Relaxed surfaces of Ti5C4Pd2 (R-3m)

Miller indices refer to the conventional cell with roughly a = 3.0 Å, c = 48.6 Å. A slab's termination, or an adsorbate's site, needn't be the most stable one. Unless it was free, the lattice is the bulk crystal's, which may come from another functional.

A (0001) slab with F added as an adsorbate (C16FPd8Ti20), relaxed in r2SCAN with the first 24 atoms held:
45
Lattice="6.0933 0 0 -3.0466 5.2769 0 0 0 28.5629" pbc="T T F"
Pd 0 0 6.147
Pd 3.047 0 6.147
Pd -1.523 2.638 6.147
Pd 1.523 2.638 6.147
Ti 1.523 0.879 8.142
Ti 4.57 0.879 8.142
Ti 0 3.518 8.142
Ti 3.047 3.518 8.142
C 0 1.759 9.229
C 3.047 1.759 9.229
C -1.523 4.397 9.229
C 1.523 4.397 9.229
Ti 0 0 10.596
Ti 3.047 0 10.596
Ti -1.523 2.638 10.596
Ti 1.523 2.638 10.596
C 1.523 0.879 11.773
C 4.57 0.879 11.773
C 0 3.518 11.773
C 3.047 3.518 11.773
Ti 0 1.759 13.031
Ti 3.047 1.759 13.031
Ti -1.523 4.397 13.031
Ti 1.523 4.397 13.031
C 0 0 14.289
C 3.047 0 14.292
C -1.523 2.638 14.289
C 1.523 2.638 14.289
Ti 1.525 0.878 15.473
Ti 4.568 0.878 15.473
Ti 0 3.52 15.473
Ti 3.047 3.518 15.471
C 0 1.759 16.826
C 3.047 1.759 16.831
C -1.523 4.398 16.831
C 1.523 4.398 16.831
Ti 1.526 2.64 17.921
Ti 4.567 2.64 17.921
Ti 3.047 5.274 17.921
Ti 3.047 0 17.976
Pd 1.451 0.921 19.93
Pd 4.642 0.921 19.93
Pd 0 3.435 19.93
Pd 3.047 3.518 19.903
F 0 1.759 21.54

A (0001) slab with F added as an adsorbate (C16FPd8Ti20), relaxed in r2SCAN with the first 24 atoms held:
45
Lattice="6.0933 0 0 -3.0466 5.2769 0 0 0 28.5629" pbc="T T F"
Pd 0 0 6.147
Pd 3.047 0 6.147
Pd -1.523 2.638 6.147
Pd 1.523 2.638 6.147
Ti 1.523 0.879 8.142
Ti 4.57 0.879 8.142
Ti 0 3.518 8.142
Ti 3.047 3.518 8.142
C 0 1.759 9.229
C 3.047 1.759 9.229
C -1.523 4.397 9.229
C 1.523 4.397 9.229
Ti 0 0 10.596
Ti 3.047 0 10.596
Ti -1.523 2.638 10.596
Ti 1.523 2.638 10.596
C 1.523 0.879 11.773
C 4.57 0.879 11.773
C 0 3.518 11.773
C 3.047 3.518 11.773
Ti 0 1.759 13.031
Ti 3.047 1.759 13.031
Ti -1.523 4.397 13.031
Ti 1.523 4.397 13.031
C 0 0 14.288
C 3.047 0 14.29
C -1.523 2.638 14.29
C 1.523 2.638 14.29
Ti 1.524 0.88 15.47
Ti 4.569 0.88 15.47
Ti 0 3.518 15.479
Ti 3.047 3.517 15.47
C 0 1.763 16.829
C 3.047 1.759 16.825
C -1.52 4.396 16.829
C 1.52 4.396 16.829
Ti 0 0 17.902
Ti 3.047 0.016 17.944
Ti 1.537 2.631 17.944
Ti 4.556 2.631 17.944
Pd 1.454 0.84 19.921
Pd 4.639 0.84 19.921
Pd 0 3.518 19.921
Pd 3.047 3.598 19.921
F 0 0 21.54

A (0001) slab with F added as an adsorbate (C16FPd8Ti20), relaxed in r2SCAN with the first 24 atoms held:
45
Lattice="6.0933 0 0 -3.0466 5.2769 0 0 0 28.5629" pbc="T T F"
Pd 0 0 6.147
Pd 3.047 0 6.147
Pd -1.523 2.638 6.147
Pd 1.523 2.638 6.147
Ti 1.523 0.879 8.142
Ti 4.57 0.879 8.142
Ti 0 3.518 8.142
Ti 3.047 3.518 8.142
C 0 1.759 9.229
C 3.047 1.759 9.229
C -1.523 4.397 9.229
C 1.523 4.397 9.229
Ti 0 0 10.596
Ti 3.047 0 10.596
Ti -1.523 2.638 10.596
Ti 1.523 2.638 10.596
C 1.523 0.879 11.773
C 4.57 0.879 11.773
C 0 3.518 11.773
C 3.047 3.518 11.773
Ti 0 1.759 13.031
Ti 3.047 1.759 13.031
Ti -1.523 4.397 13.031
Ti 1.523 4.397 13.031
C 0 0 14.291
C 3.046 0 14.291
C -1.523 2.638 14.287
C 1.523 2.638 14.291
Ti 1.523 0.879 15.463
Ti 4.57 0.878 15.477
Ti 0.002 3.519 15.477
Ti 3.045 3.519 15.477
C -0.004 1.761 16.826
C 3.051 1.761 16.826
C -1.523 4.393 16.826
C 1.523 4.397 16.835
Ti 0.018 0.011 17.939
Ti 3.028 0.011 17.939
Ti -1.523 2.638 17.925
Ti 1.523 2.617 17.939
Pd 1.523 0.879 19.907
Pd 4.57 0.888 19.927
Pd -0.007 3.514 19.927
Pd 3.054 3.514 19.927
F 1.523 0.879 21.891
